Relaxed point defects in CdBeTe2 (I-42d)

Each is one defect in a periodic cell, named by the atoms that it adds and removes. Nearby atoms may have rearranged, and its site needn't be the most stable one. Unless it was free, the lattice is the bulk crystal's, which may come from another functional.

One Te vacancy (Be12Cd12Te23, charge +2), relaxed in r2SCAN+rVV10:
47
Lattice="3.0699 -9.2097 -5.8875 3.0699 9.2097 -5.8875 9.2097 -3.0699 5.8875" pbc="T T T"
Cd 6.161 -3.112 -8.891
Be 9.485 -0.403 -8.455
Cd 5.798 3.359 -8.491
Te 4.559 -4.901 -7.364
Te 4.618 1.165 -7.367
Te 7.64 -1.296 -7.323
Be 6.432 -5.754 -6.245
Cd 3.088 -2.996 -5.891
Be 6.166 0.007 -5.852
Be 12.273 0.001 -5.856
Be 6.134 6.126 -5.866
Cd 9.241 -3.129 -5.829
Cd 9.209 3.059 -5.832
Te 7.337 -4.66 -4.363
Te 13.46 -4.66 -4.37
Te 4.916 -1.512 -4.412
Te 11.06 -1.531 -4.415
Te 7.39 1.522 -4.408
Te 4.93 4.573 -4.442
Cd 9.264 -6.178 -2.97
Be 12.244 -3.072 -2.956
Be 6.126 -3.039 -2.97
Cd 3.062 0.043 -2.993
Be 6.182 3.069 -2.97
Cd 9.227 -0.002 -2.925
Te 10.744 -10.383 -1.476
Te 7.684 -7.964 -1.451
Te 10.718 -4.294 -1.489
Te 1.586 -1.833 -1.497
Te 7.661 -1.843 -1.491
Te 4.635 1.84 -1.507
Te 10.771 1.85 -1.48
Te 7.694 4.304 -1.486
Te 4.652 -4.279 -1.444
Cd 11.936 5.858 -0.324
Be 9.184 -3.073 -0.027
Cd 6.181 0.012 -0.004
Cd 12.27 -0.022 -0.012
Be 9.207 3.041 -0.025
Te 10.417 -7.605 1.421
Te 4.26 -1.47 1.432
Te 10.426 -1.545 1.436
Te 7.963 -4.573 1.471
Te 8.003 1.515 1.453
Be 9.19 -6.105 2.926
Cd 6.115 -3.034 2.914
Be 9.231 -0.027 2.894

One Te vacancy (Be12Cd12Te23, charge -2), relaxed in r2SCAN+rVV10:
47
Lattice="3.0699 -9.2097 -5.8875 3.0699 9.2097 -5.8875 9.2097 -3.0699 5.8875" pbc="T T T"
Cd 7.004 -0.144 -10.685
Cd 6.036 -3.013 -8.967
Be 8.891 -0.222 -8.949
Te 4.757 1.298 -7.554
Te 4.533 -4.762 -7.425
Te 7.595 -1.373 -7.253
Cd 3.135 2.949 -6.004
Be 6.028 -5.849 -5.867
Be 6.019 0.01 -5.922
Cd 9.33 -3.063 -5.83
Te 13.477 -4.478 -4.547
Te 4.861 4.592 -4.457
Te 7.398 -4.478 -4.397
Te 4.819 -1.483 -4.375
Te 11.064 -1.448 -4.39
Te 7.294 1.541 -4.416
Cd 4.506 -6.613 -4.113
Cd 9.11 -6.145 -2.885
Be 6.056 -3.05 -2.898
Be 12.311 -3.044 -2.924
Cd 2.964 0.02 -2.855
Cd 9.149 0.019 -2.94
Be 6.047 3.073 -2.93
Te 4.471 -4.465 -1.702
Te 7.466 -8.052 -1.611
Te 10.692 -4.251 -1.477
Te 10.729 1.822 -1.453
Te 7.67 4.292 -1.514
Te 1.439 -1.792 -1.366
Te 7.587 -1.794 -1.423
Te 4.454 1.931 -1.372
Te 10.865 -10.468 -1.279
Cd 6.052 -6.107 -0.082
Be 3.059 -3.16 -0.143
Be 9.216 -9.126 -0.049
Be 9.152 -3.052 0.02
Be 9.193 3.076 -0.002
Cd 12.148 -6.124 0.091
Cd 6.031 0.058 0.064
Te 7.916 -4.615 1.463
Te 4.25 -1.636 1.464
Te 10.403 -1.494 1.474
Te 7.926 1.568 1.503
Te 10.454 -7.754 1.559
Be 9.202 -6.155 2.923
Cd 6.232 -2.968 3.046
Be 9.12 -0.001 3.001

One Te vacancy (Be12Cd12Te23, charge +1, atomic moments summing to 0.4 μB), relaxed in r2SCAN+rVV10:
47
Lattice="3.0699 -9.2097 -5.8875 3.0699 9.2097 -5.8875 9.2097 -3.0699 5.8875" pbc="T T T"
Cd 6.127 -3.096 -8.915
Be 9.465 -0.416 -8.511
Te 4.548 -4.882 -7.367
Te 4.624 1.192 -7.386
Te 7.632 -1.301 -7.329
Be 6.4 -5.771 -6.233
Be 6.094 6.097 -5.961
Be 6.128 0.007 -5.862
Cd 3.089 3.056 -5.924
Cd 9.25 -3.11 -5.825
Cd 3.116 -8.911 -5.57
Te 7.333 -4.648 -4.377
Te 13.509 -4.575 -4.422
Te 4.885 -1.513 -4.399
Te 11.073 -1.52 -4.403
Te 7.384 1.523 -4.418
Te 4.924 4.582 -4.442
Cd 3.109 -6.436 -3.27
Cd 9.238 -6.185 -2.963
Be 6.167 3.063 -2.976
Be 6.061 -3.086 -2.945
Be 12.26 -3.098 -2.931
Cd 2.99 -0.02 -2.941
Cd 9.207 -0.016 -2.924
Be 12.278 3.138 -2.878
Te 4.485 -4.416 -1.627
Te 7.639 -7.969 -1.465
Te 10.696 -4.296 -1.484
Te 7.618 -1.857 -1.484
Te 4.603 1.831 -1.517
Te 10.752 1.845 -1.476
Te 7.684 4.308 -1.49
Te 10.753 -10.396 -1.442
Te 1.45 -1.7 -1.316
Be 9.209 -9.152 0.024
Cd 6.068 -6.085 -0.021
Cd 12.237 -6.087 0.033
Be 9.164 -3.068 -0.015
Cd 6.17 0.033 0.011
Be 9.235 3.09 -0.031
Te 4.29 -1.54 1.414
Te 10.426 -1.533 1.434
Te 10.446 -7.65 1.52
Te 7.963 -4.618 1.455
Te 8.017 1.548 1.453
Be 9.205 -0.024 2.911
Cd 6.179 -3.055 2.951

One Te vacancy (Be12Cd12Te23, charge -1, atomic moments summing to 0.5 μB), relaxed in r2SCAN+rVV10:
47
Lattice="3.0699 -9.2097 -5.8875 3.0699 9.2097 -5.8875 9.2097 -3.0699 5.8875" pbc="T T T"
Cd 6.051 -3.044 -8.962
Be 9.115 -0.246 -8.805
Te 4.756 1.319 -7.563
Te 4.514 -4.799 -7.411
Te 7.595 -1.327 -7.308
Cd 3.133 2.96 -6.001
Be 6.11 6.051 -5.986
Be 5.971 -5.915 -5.867
Be 6.033 0.037 -5.934
Cd 9.129 3.075 -5.932
Cd 9.247 -3.095 -5.844
Cd 3.855 -9.053 -5
Te 13.537 -4.476 -4.532
Te 7.317 -4.562 -4.384
Te 4.835 -1.489 -4.405
Te 11.045 -1.499 -4.417
Te 7.293 1.532 -4.399
Te 4.866 4.572 -4.438
Cd 3.972 -6.378 -3.97
Cd 9.158 -6.147 -2.918
Be 6.056 -3.046 -2.907
Be 12.328 -3.047 -2.945
Cd 2.976 -0.002 -2.887
Cd 9.172 0.009 -2.945
Be 6.043 3.061 -2.905
Be 12.306 3.053 -2.917
Te 4.493 -4.442 -1.654
Te 7.558 -8.042 -1.555
Te 10.702 -4.245 -1.504
Te 10.742 1.822 -1.459
Te 7.657 4.287 -1.492
Te 7.601 -1.81 -1.443
Te 4.435 1.898 -1.359
Te 10.871 -10.516 -1.311
Te 1.458 -1.772 -1.334
Be 9.245 -9.191 -0.037
Be 9.162 -3.062 0.006
Cd 6.071 0.06 0.039
Be 9.225 3.095 0.001
Cd 12.152 -6.093 0.052
Te 7.956 -4.65 1.457
Te 4.269 -1.613 1.45
Te 10.415 -1.512 1.455
Te 7.96 1.564 1.488
Te 10.505 -7.776 1.55
Cd 6.23 -3.026 3.03
Be 9.13 -0.032 2.978

One Te vacancy (Be12Cd12Te23, charge -3, atomic moments summing to 0.5 μB), relaxed in r2SCAN+rVV10:
47
Lattice="3.0699 -9.2097 -5.8875 3.0699 9.2097 -5.8875 9.2097 -3.0699 5.8875" pbc="T T T"
Cd 6.646 -0.08 -10.942
Cd 6.012 -3.019 -8.96
Be 8.77 -0.106 -8.979
Te 4.722 1.292 -7.545
Te 4.532 -4.767 -7.384
Te 7.568 -1.337 -7.292
Be 6.115 -5.847 -5.901
Be 6.009 0.022 -5.931
Cd 9.321 -2.989 -5.837
Te 13.335 -4.556 -4.483
Te 7.322 1.563 -4.468
Te 4.852 4.617 -4.485
Te 7.441 -4.441 -4.401
Te 4.836 -1.466 -4.363
Te 11.078 -1.44 -4.351
Cd 5.182 -7.222 -4.241
Be 6.076 3.092 -2.995
Be 12.252 -3.058 -2.867
Be 6.067 -3.047 -2.891
Cd 9.145 0.044 -2.948
Cd 9.066 -6.149 -2.831
Cd 2.968 0.036 -2.846
Te 4.488 -4.453 -1.705
Te 7.618 -8.105 -1.453
Te 4.518 1.965 -1.451
Te 7.638 4.324 -1.523
Te 10.668 -4.268 -1.413
Te 1.443 -1.824 -1.421
Te 7.591 -1.769 -1.417
Te 10.698 1.852 -1.439
Te 10.865 -10.494 -1.267
Cd 6.107 -6.106 -0.151
Be 3.088 -3.15 -0.174
Cd 12.325 -0.106 -0.123
Be 9.101 3.053 0.007
Be 9.309 -9.1 0.058
Be 9.131 -3.038 0.051
Cd 5.986 0.065 0.053
Cd 12.153 -6.141 0.151
Te 4.156 -1.555 1.448
Te 7.88 -4.577 1.49
Te 10.395 -1.476 1.489
Te 7.868 1.545 1.529
Te 10.51 -7.748 1.678
Be 9.191 -6.141 2.908
Cd 6.155 -2.894 3.022
Be 9.122 0.001 3.034

One interstitial Te atom (Be12Cd12Te25, charge -2), loosely relaxed in r2SCAN+rVV10:
49
Lattice="3.0699 -9.2097 -5.8875 3.0699 9.2097 -5.8875 9.2097 -3.0699 5.8875" pbc="T T T"
Be 9.258 -0.137 -8.899
Cd 5.777 -2.981 -8.15
Te 4.666 1.262 -7.479
Te 7.74 -1.252 -7.303
Te 4.122 -5.031 -6.534
Cd 3.555 3.397 -6.149
Cd 9.333 -3.174 -5.998
Cd 9.079 2.999 -6.036
Be 12.247 -0.032 -5.913
Be 6.158 0.062 -5.942
Cd 3.064 9.149 -5.865
Be 6.132 -6.107 -5.822
Te 5.349 4.915 -4.566
Te 7.433 -4.574 -4.461
Te 5.001 -7.805 -4.407
Te 10.981 -1.498 -4.427
Te 4.903 -1.384 -4.423
Te 7.328 1.562 -4.436
Te 13.51 -4.534 -4.269
Te 2.205 4.042 -3.786
Cd 3.099 -6.082 -3.249
Be 6.17 -3.013 -3.097
Cd 2.914 0.159 -3.06
Be 6.211 3.284 -3.069
Cd 9.186 -6.205 -3.004
Be 12.197 -2.992 -2.96
Be 12.138 3.142 -2.957
Cd 9.16 0.028 -2.95
Cd 9.098 6.08 -2.923
Te 4.662 -4.284 -1.718
Te 4.484 2.058 -1.664
Te 10.615 -4.27 -1.575
Te 1.542 -1.806 -1.559
Te 10.684 -10.544 -1.459
Te 7.648 -8.047 -1.524
Te 7.562 -1.787 -1.536
Te 10.719 1.859 -1.512
Te 7.745 4.17 -1.445
Be 3.332 -2.923 -0.22
Cd 6.075 0.275 -0.196
Be 8.932 -3.253 -0.127
Cd 12.043 -5.817 0.214
Be 10.005 2.43 0.754
Te 10.118 -1.832 1.28
Te 4.478 -1.431 1.329
Te 7.76 -4.709 1.381
Te 10.239 -7.613 1.49
Te 7.935 1.433 1.528
Be 9.302 -0.087 2.947

One interstitial Te atom (Be12Cd12Te25, charge -1, atomic moments summing to 0.6 μB), loosely relaxed in r2SCAN+rVV10:
49
Lattice="3.0699 -9.2097 -5.8875 3.0699 9.2097 -5.8875 9.2097 -3.0699 5.8875" pbc="T T T"
Cd 6.189 -2.081 -9.009
Te 4.649 1.196 -7.461
Te 7.899 -1.095 -7.221
Te 3.953 -5.374 -6.744
Cd 9.314 -3.201 -6.001
Cd 3.125 3.007 -5.981
Be 6.062 -6.203 -5.872
Be 12.225 -0.015 -5.879
Be 6.169 0.062 -5.913
Te 5.284 4.546 -4.816
Te 13.237 -4.364 -4.668
Te 7.356 -4.594 -4.542
Te 4.917 -1.485 -4.497
Te 10.917 -1.463 -4.404
Te 7.373 1.536 -4.409
Te 4.975 -7.778 -4.332
Te 2.44 4.569 -3.397
Cd 3.071 -6.101 -3.056
Be 6.195 -3.036 -3.088
Be 6.128 3.167 -3.058
Cd 9.215 -6.08 -3.042
Be 12.194 -2.981 -2.975
Cd 3.012 0.042 -3.043
Cd 8.973 5.945 -2.998
Be 6.291 -9.219 -2.937
Cd 9.147 0.042 -2.88
Be 12.188 3.069 -2.906
Te 4.691 -4.256 -1.662
Te 4.499 1.929 -1.599
Te 10.473 -10.655 -1.5
Te 7.748 -7.913 -1.504
Te 10.68 -4.242 -1.523
Te 1.526 -1.81 -1.54
Te 7.608 -1.831 -1.493
Te 7.642 4.099 -1.476
Te 10.73 1.822 -1.408
Be 3.227 -2.963 -0.2
Cd 6.074 -6.149 -0.074
Cd 0.04 0.068 -0.067
Cd 6.107 0.149 -0.127
Cd 12.171 -6.018 0.018
Be 9.081 -3.131 -0.021
Be 10.084 2.427 0.897
Te 10.296 -1.612 1.397
Te 4.368 -1.485 1.373
Te 10.326 -7.641 1.508
Te 7.886 -4.66 1.454
Te 7.959 1.443 1.555
Be 8.967 -0.206 3.033

One interstitial Be atom (Be13Cd12Te24, charge +1, atomic moments summing to 0.5 μB), loosely relaxed in r2SCAN+rVV10:
49
Lattice="3.0699 -9.2097 -5.8875 3.0699 9.2097 -5.8875 9.2097 -3.0699 5.8875" pbc="T T T"
Cd 6.133 -3.073 -8.85
Cd 6.131 3.07 -8.823
Te 4.599 -4.908 -7.372
Te 7.641 -1.19 -7.396
Te 4.595 1.227 -7.357
Be 6.088 -6.13 -5.895
Cd 3.074 -3.083 -5.864
Cd 9.197 -2.931 -5.893
Be 6.129 0.01 -5.895
Be 6.135 6.12 -5.899
Cd 3.084 9.192 -5.877
Be 9.223 -6.132 -5.694
Te 4.91 -7.661 -4.419
Te 7.357 -4.572 -4.443
Te 13.494 -4.606 -4.413
Te 4.942 -1.548 -4.421
Te 11.066 -1.516 -4.399
Te 7.371 1.53 -4.421
Te 4.903 4.597 -4.424
Be 6.133 -9.18 -2.95
Cd 3.042 -0.062 -3.04
Be 6.138 3.064 -2.999
Cd 9.214 -6.123 -2.89
Be 12.276 -3.073 -2.942
Be 6.105 -3.023 -2.908
Cd 9.214 0.017 -2.938
Te 7.679 -7.976 -1.477
Te 4.61 -4.302 -1.473
Te 10.758 -4.299 -1.454
Te 7.715 -1.87 -1.485
Te 1.547 -1.845 -1.467
Te 10.75 1.849 -1.472
Te 7.658 4.302 -1.455
Te 10.748 -10.432 -1.432
Te 4.64 1.84 -1.435
Be 9.209 -9.19 0.01
Cd 6.141 -6.14 0.002
Be 9.22 -3.089 0.019
Cd 6.147 -0.141 0.022
Cd 12.276 -0.006 -0.007
Be 9.25 3.052 0.004
Te 10.435 -7.669 1.486
Te 7.986 -4.62 1.482
Te 4.254 -1.554 1.5
Te 10.433 -1.522 1.479
Te 7.984 1.499 1.462
Cd 6.202 -3 2.889
Be 9.221 -6.137 2.957
Be 9.241 -0.075 2.994

Cd in place of one Te atom (Be12Cd13Te23, charge -2), relaxed in r2SCAN+rVV10:
48
Lattice="3.0699 -9.2097 -5.8875 3.0699 9.2097 -5.8875 9.2097 -3.0699 5.8875" pbc="T T T"
Cd 6.102 -3.018 -8.938
Cd 6.913 1.609 -8.776
Be 9.066 0.179 -8.475
Te 4.622 -4.869 -7.431
Te 4.562 1.144 -7.314
Te 7.658 -1.368 -7.23
Be 6.344 -6.057 -6.162
Cd 9.303 -3.127 -5.766
Be 6.076 -0.09 -5.835
Cd 3.139 -8.815 -5.509
Cd 5.647 -7.81 -4.837
Te 13.432 -4.599 -4.494
Te 7.44 1.511 -4.525
Te 4.936 4.66 -4.507
Te 7.377 -4.62 -4.435
Te 4.852 -1.574 -4.356
Te 11.117 -1.533 -4.366
Be 6.259 3.113 -3.14
Cd 9.201 -0.024 -2.955
Cd 9.141 -6.196 -2.937
Be 12.249 -3.174 -2.91
Be 6.074 -3.14 -2.926
Cd 2.997 0.008 -2.895
Te 4.743 1.922 -1.727
Te 4.462 -4.422 -1.64
Te 7.703 4.374 -1.585
Te 10.738 -10.385 -1.514
Te 7.628 -1.854 -1.482
Te 10.719 1.861 -1.514
Te 10.704 -4.373 -1.437
Te 1.389 -1.744 -1.429
Te 7.742 -7.992 -1.301
Be 3.034 -3.039 -0.175
Cd 6.133 -6.02 -0.102
Cd 6.049 0.037 -0.063
Be 9.161 3.09 -0.063
Be 9.179 -3.075 -0.013
Cd 12.296 0.041 -0.049
Be 9.349 -9.152 0.104
Cd 12.221 -6.258 0.099
Te 10.429 -1.502 1.423
Te 4.077 -1.358 1.418
Te 7.922 1.546 1.402
Te 7.943 -4.553 1.482
Te 10.575 -7.806 1.702
Cd 6.082 -2.875 2.849
Be 9.254 -6.145 2.889
Be 9.187 0.038 2.901

Cd in place of one Te atom (Be12Cd13Te23, charge -4), relaxed in r2SCAN+rVV10:
48
Lattice="3.0699 -9.2097 -5.8875 3.0699 9.2097 -5.8875 9.2097 -3.0699 5.8875" pbc="T T T"
Cd 6.079 -2.982 -8.982
Be 9.293 -0.119 -8.746
Te 4.566 -4.812 -7.463
Te 7.67 -1.311 -7.351
Te 4.639 1.21 -7.439
Be 6.087 -6.079 -6.047
Be 6.102 -0.033 -5.947
Cd 3.106 2.976 -5.945
Cd 9.205 -3.077 -5.78
Cd 3.413 -8.791 -5.42
Te 13.433 -4.562 -4.559
Cd 5.737 -7.795 -4.522
Te 7.436 1.513 -4.52
Te 4.901 4.587 -4.479
Te 7.314 -4.597 -4.426
Te 4.865 -1.502 -4.398
Te 11.106 -1.536 -4.381
Cd 3.601 -6.536 -3.48
Be 6.223 3.066 -3.089
Cd 9.209 -0.027 -2.953
Cd 9.058 -6.216 -2.93
Be 6.097 -3.053 -2.918
Be 12.284 -3.149 -2.931
Cd 2.98 0.002 -2.826
Te 4.646 1.949 -1.637
Te 10.77 -10.449 -1.466
Te 4.542 -4.302 -1.53
Te 10.683 -4.335 -1.491
Te 10.732 1.819 -1.463
Te 7.657 4.295 -1.505
Te 7.727 -8.116 -1.359
Te 1.457 -1.844 -1.412
Te 7.602 -1.779 -1.43
Cd 6.163 -6.118 -0.174
Be 3.074 -3.078 -0.061
Be 9.178 -3.062 -0.019
Be 9.134 3.046 -0.008
Be 9.33 -9.198 0.069
Cd 12.208 -6.182 0.074
Cd 5.857 0.059 0.071
Te 8.037 -4.671 1.427
Te 7.875 1.522 1.43
Te 10.392 -1.522 1.469
Te 10.508 -7.768 1.618
Te 4.315 -1.717 1.567
Be 9.273 -6.196 2.937
Be 9.118 0.028 2.926
Cd 6.264 -3.132 2.956

Cd in place of one Te atom (Be12Cd13Te23, charge +1, atomic moments summing to 0.5 μB), loosely relaxed in r2SCAN+rVV10:
48
Lattice="3.0699 -9.2097 -5.8875 3.0699 9.2097 -5.8875 9.2097 -3.0699 5.8875" pbc="T T T"
Cd 6.076 0.087 -11.53
Cd 6.138 -3.141 -8.893
Cd 6.036 2.945 -8.923
Be 9.389 -0.337 -8.605
Te 4.629 -4.953 -7.35
Te 7.632 -1.293 -7.363
Te 4.597 1.166 -7.357
Be 6.379 -5.977 -6.036
Cd 3.115 -3.055 -5.916
Cd 9.291 -3.064 -5.887
Be 6.15 -0.011 -5.874
Cd 5.163 -7.616 -4.58
Te 4.939 4.571 -4.457
Te 13.459 -4.665 -4.392
Te 7.435 -4.573 -4.42
Te 4.919 -1.535 -4.411
Te 11.103 -1.521 -4.425
Te 7.412 1.504 -4.44
Cd 9.256 -6.159 -2.991
Be 6.134 -3.087 -2.971
Be 6.198 3.057 -3.006
Be 12.259 -3.11 -2.948
Cd 3.059 -0.01 -2.943
Cd 9.23 -0.031 -2.942
Te 4.562 -4.387 -1.592
Te 10.769 -10.444 -1.461
Te 7.669 -7.989 -1.52
Te 10.73 -4.314 -1.478
Te 7.671 -1.874 -1.489
Te 4.67 1.835 -1.534
Te 10.764 1.827 -1.487
Te 7.7 4.298 -1.51
Te 1.485 -1.749 -1.392
Be 3.03 -3.11 -0.075
Be 9.243 -9.197 -0.011
Cd 6.122 -6.142 -0.028
Be 9.201 -3.091 -0.015
Cd 6.197 0.014 -0.03
Cd 12.283 -0.023 -0.012
Be 9.216 3.041 -0.04
Te 10.452 -7.639 1.446
Te 7.97 -4.625 1.442
Te 4.276 -1.523 1.381
Te 10.443 -1.559 1.451
Te 8.018 1.508 1.463
Cd 6.168 -3.06 2.926
Be 9.24 -0.041 2.935
Be 9.209 -6.099 2.974

Cd in place of one Te atom (Be12Cd13Te23, charge -1, atomic moments summing to 0.5 μB), relaxed in r2SCAN+rVV10:
48
Lattice="3.0699 -9.2097 -5.8875 3.0699 9.2097 -5.8875 9.2097 -3.0699 5.8875" pbc="T T T"
Cd 6.124 -3.017 -8.92
Be 9.036 0.167 -8.489
Cd 7.203 2.055 -8.394
Te 4.581 -4.846 -7.452
Te 4.645 1.183 -7.388
Te 7.65 -1.353 -7.223
Be 6.231 -6.051 -6.169
Cd 3.127 3.081 -5.971
Cd 3.105 -9.082 -5.859
Cd 9.248 -3.166 -5.772
Be 6.068 -0.078 -5.845
Cd 5.305 -7.855 -4.888
Te 13.483 -4.581 -4.492
Te 7.412 1.515 -4.481
Te 4.926 4.648 -4.477
Te 7.312 -4.691 -4.423
Te 4.856 -1.586 -4.385
Te 11.083 -1.555 -4.394
Be 6.216 3.105 -3.075
Cd 3.012 0.005 -2.954
Cd 9.176 -6.182 -2.926
Be 6.091 -3.134 -2.941
Be 12.284 -3.123 -2.938
Cd 9.21 -0.026 -2.948
Te 4.677 1.895 -1.658
Te 7.698 4.36 -1.567
Te 10.729 -10.386 -1.534
Te 4.53 -4.358 -1.524
Te 10.736 -4.339 -1.459
Te 7.632 -1.859 -1.486
Te 1.461 -1.844 -1.531
Te 10.74 1.848 -1.513
Te 7.73 -7.988 -1.323
Be 3.022 -3.023 -0.087
Cd 6.078 0.03 -0.052
Be 9.198 3.096 -0.072
Cd 6.189 -6.042 0.012
Be 9.198 -3.069 -0.024
Be 9.32 -9.181 0.091
Cd 12.187 -6.247 0.093
Te 10.446 -1.495 1.404
Te 4.062 -1.297 1.45
Te 7.944 1.563 1.397
Te 7.982 -4.535 1.513
Te 10.58 -7.858 1.67
Be 9.248 -6.211 2.85
Cd 6.052 -2.89 2.851
Be 9.193 0.032 2.874

Cd in place of one Te atom (Be12Cd13Te23, charge -3, atomic moments summing to 0.5 μB), relaxed in r2SCAN+rVV10:
48
Lattice="3.0699 -9.2097 -5.8875 3.0699 9.2097 -5.8875 9.2097 -3.0699 5.8875" pbc="T T T"
Cd 6.099 -2.997 -8.961
Cd 7.01 1.877 -8.686
Be 9.066 0.17 -8.616
Te 4.606 -4.845 -7.461
Te 7.647 -1.32 -7.284
Te 4.54 1.16 -7.334
Be 6.279 -6.03 -6.149
Be 6.068 -0.063 -5.874
Cd 9.276 -3.089 -5.803
Cd 3.151 -8.758 -5.39
Cd 5.642 -7.805 -4.824
Te 7.366 -4.597 -4.452
Te 13.414 -4.593 -4.507
Te 7.435 1.521 -4.525
Te 4.933 4.648 -4.508
Te 4.852 -1.552 -4.379
Te 11.107 -1.525 -4.377
Be 6.242 3.104 -3.117
Cd 9.107 -6.211 -2.951
Cd 9.207 -0.01 -2.951
Be 12.24 -3.168 -2.916
Be 6.085 -3.101 -2.936
Cd 2.991 -0.006 -2.863
Te 4.711 1.932 -1.696
Te 4.48 -4.331 -1.607
Te 7.691 4.342 -1.558
Te 10.727 -10.436 -1.511
Te 10.692 -4.378 -1.462
Te 7.634 -1.84 -1.474
Te 10.738 1.854 -1.495
Te 1.386 -1.752 -1.403
Te 7.731 -8.034 -1.334
Cd 6.122 -6.049 -0.16
Be 3.058 -2.999 -0.127
Be 9.143 3.07 -0.051
Be 9.185 -3.093 -0.015
Cd 6.001 0.023 -0.033
Cd 12.282 0 -0.022
Be 9.353 -9.165 0.079
Cd 12.213 -6.254 0.095
Te 8.007 -4.648 1.439
Te 7.911 1.527 1.411
Te 4.175 -1.467 1.49
Te 10.402 -1.527 1.452
Te 10.601 -7.848 1.691
Cd 6.151 -3.002 2.797
Be 9.311 -6.183 2.893
Be 9.152 0.013 2.922

Be in place of one Te atom (Be13Cd12Te23, charge +2), relaxed in r2SCAN+rVV10:
48
Lattice="3.0699 -9.2097 -5.8875 3.0699 9.2097 -5.8875 9.2097 -3.0699 5.8875" pbc="T T T"
Be 8.006 -0.11 -9.679
Cd 6.029 -3.107 -9.064
Be 9.787 -0.534 -8.141
Te 4.534 -4.814 -7.396
Te 7.584 -1.166 -7.442
Te 4.569 1.235 -7.414
Be 6.392 -5.713 -6.285
Be 6.021 6.057 -6.056
Be 6.032 0.082 -5.87
Cd 9.105 3.169 -5.877
Cd 9.286 -3.114 -5.82
Cd 3.272 -8.801 -5.53
Te 13.482 -4.497 -4.522
Te 4.9 4.596 -4.489
Te 7.321 -4.588 -4.418
Te 4.866 -1.5 -4.43
Te 11.031 -1.479 -4.399
Te 7.356 1.531 -4.439
Cd 3.284 -6.673 -3.326
Cd 9.236 -6.125 -3.005
Be 6.031 -3.06 -2.957
Be 12.233 -3.095 -2.954
Cd 2.971 0.002 -2.995
Be 6.124 3.073 -3.029
Cd 9.137 -0.014 -2.897
Te 4.472 -4.442 -1.667
Te 4.565 1.869 -1.565
Te 7.642 4.332 -1.551
Te 10.671 -4.266 -1.489
Te 10.71 1.869 -1.516
Te 10.81 -10.374 -1.398
Te 7.543 -1.843 -1.447
Te 1.431 -1.692 -1.377
Te 7.758 -7.885 -1.341
Cd 12.247 0.019 -0.078
Be 9.21 3.12 -0.066
Cd 12.185 -6.071 0.037
Be 9.146 -3.034 -0.025
Cd 6.131 0.116 -0.015
Be 9.297 -9.126 0.112
Te 7.983 -4.615 1.437
Te 10.405 -1.499 1.417
Te 4.054 -1.308 1.43
Te 7.996 1.581 1.437
Te 10.579 -7.731 1.611
Be 9.207 0.015 2.896
Be 9.221 -6.107 2.987
Cd 6.315 -3.098 3.085

Be in place of one Te atom (Be13Cd12Te23, charge +4), relaxed in r2SCAN+rVV10:
48
Lattice="3.0699 -9.2097 -5.8875 3.0699 9.2097 -5.8875 9.2097 -3.0699 5.8875" pbc="T T T"
Cd 5.884 -3.136 -8.918
Cd 5.804 3.452 -8.557
Be 9.51 -0.294 -8.497
Te 7.675 -1.321 -7.398
Te 4.61 1.277 -7.396
Te 4.501 -4.898 -7.296
Be 6.423 -5.701 -6.22
Cd 9.279 -3.138 -5.732
Be 5.967 0.184 -5.746
Te 7.308 -4.597 -4.351
Te 13.441 -4.506 -4.411
Te 4.885 -1.477 -4.436
Te 11.038 -1.439 -4.414
Te 7.385 1.582 -4.428
Te 4.92 4.663 -4.444
Be 5.613 6.698 -3.354
Cd 9.237 -6.089 -2.954
Be 6.113 -2.961 -2.979
Cd 3.047 0.087 -3.021
Be 6.198 3.1 -2.953
Be 12.204 -2.98 -2.95
Cd 9.211 0.06 -2.924
Te 10.703 -10.298 -1.496
Te 7.666 -7.885 -1.463
Te 4.645 -4.212 -1.469
Te 10.7 -4.205 -1.498
Te 1.557 -1.751 -1.523
Te 7.66 -1.799 -1.504
Te 4.592 1.911 -1.543
Te 10.735 1.959 -1.505
Te 7.687 4.373 -1.508
Cd 11.964 5.994 -0.343
Cd 6.395 0.266 -0.224
Be 3.053 -3.006 -0.094
Cd 12.088 -0.022 -0.148
Be 9.172 -9.138 0.016
Cd 6.121 -6.076 0.027
Cd 12.233 -5.996 -0.02
Be 9.177 -3.011 -0.023
Be 9.209 3.14 -0.015
Te 10.378 -7.54 1.4
Te 7.955 -4.523 1.437
Te 4.318 -1.362 1.363
Te 10.393 -1.491 1.459
Te 8.02 1.64 1.49
Be 9.177 -6.036 2.899
Cd 6.18 -2.997 2.921
Be 9.2 0.036 2.891

Be in place of one Te atom (Be13Cd12Te23, charge +1, atomic moments summing to 0.5 μB), relaxed in r2SCAN+rVV10:
48
Lattice="3.0699 -9.2097 -5.8875 3.0699 9.2097 -5.8875 9.2097 -3.0699 5.8875" pbc="T T T"
Be 8.011 0.183 -9.713
Cd 6.038 -3.08 -9.018
Be 9.571 -0.138 -8.271
Te 4.613 1.248 -7.45
Te 4.519 -4.825 -7.385
Te 7.583 -1.206 -7.423
Be 6.372 -5.73 -6.263
Cd 9.231 -3.069 -5.881
Be 6.043 0.046 -5.905
Cd 3.23 -8.986 -5.599
Te 13.433 -4.551 -4.503
Te 7.346 1.534 -4.458
Te 4.882 4.614 -4.483
Te 7.324 -4.599 -4.41
Te 4.868 -1.504 -4.427
Te 11.022 -1.511 -4.406
Cd 3.565 -6.816 -3.325
Cd 9.233 -6.119 -2.978
Cd 2.972 -0.002 -2.995
Be 6.112 3.075 -3.037
Be 6.038 -3.063 -2.944
Be 12.238 -3.089 -2.943
Cd 9.138 -0.012 -2.929
Te 4.499 -4.425 -1.626
Te 4.562 1.865 -1.556
Te 7.621 4.333 -1.555
Te 10.693 -4.27 -1.463
Te 7.56 -1.833 -1.451
Te 10.7 1.858 -1.523
Te 10.807 -10.421 -1.406
Te 1.447 -1.763 -1.439
Te 7.837 -7.854 -1.246
Be 2.983 -3.118 -0.131
Cd 12.274 0.014 -0.109
Be 9.173 3.097 -0.07
Cd 6.07 -6.028 0.031
Be 9.149 -3.037 -0.015
Cd 6.081 0.067 0.015
Be 9.344 -9.171 0.145
Cd 12.161 -6.106 0.089
Te 10.42 -1.488 1.407
Te 4.03 -1.301 1.45
Te 7.966 1.556 1.436
Te 7.987 -4.591 1.477
Te 10.641 -7.818 1.675
Be 9.244 -6.168 2.947
Be 9.195 -0.003 2.904
Cd 6.2 -3.031 3.017
